Relaxed crystal structures

CaMgGa (P-62m), relaxed in r2SCAN:
{"group": "P-62m", "cell": {"a": 7.68, "c": 4.27}, "sites": [["Ca", "3f", 0.4147, 0, 0], ["Mg", "3g", 0.7566, 0, 0.5], ["Ga", "1a", 0, 0, 0], ["Ga", "2d", "1/3", "2/3", 0.5]]}

MgPt2Ga (Fm-3m), relaxed in r2SCAN:
{"group": "Fm-3m", "cell": {"a": 6.213}, "sites": [["Mg", "4b", 0.5, 0.5, 0.5], ["Ga", "4a", 0, 0, 0], ["Pt", "8c", 0.25, 0.25, 0.25]]}

MgPt2Ga (P4/mmm), relaxed in r2SCAN:
{"group": "P4/mmm", "cell": {"a": 2.902, "c": 7.189}, "sites": [["Ga", "1a", 0, 0, 0], ["Mg", "1b", 0, 0, 0.5], ["Pt", "2h", 0.5, 0.5, 0.2309]]}

Mg2RhGa (Fm-3m), relaxed in PBEsol:
{"group": "Fm-3m", "cell": {"a": 6.331}, "sites": [["Rh", "4b", 0.5, 0.5, 0.5], ["Ga", "4a", 0, 0, 0], ["Mg", "8c", 0.25, 0.25, 0.25]]}

Mg2HgGa (Fm-3m), relaxed in PBEsol:
{"group": "Fm-3m", "cell": {"a": 6.787}, "sites": [["Hg", "4b", 0.5, 0.5, 0.5], ["Ga", "4a", 0, 0, 0], ["Mg", "8c", 0.25, 0.25, 0.25]]}

Mg5Hg3Ga2 (P4/mmm), relaxed in r2SCAN:
{"group": "P4/mmm", "cell": {"a": 3.385, "c": 17.292}, "sites": [["Mg", "1c", 0.5, 0.5, 0], ["Ga", "2g", 0, 0, 0.0939], ["Mg", "2h", 0.5, 0.5, 0.1916], ["Hg", "2g", 0, 0, 0.2932], ["Mg", "2h", 0.5, 0.5, 0.3968], ["Hg", "1b", 0, 0, 0.5]]}
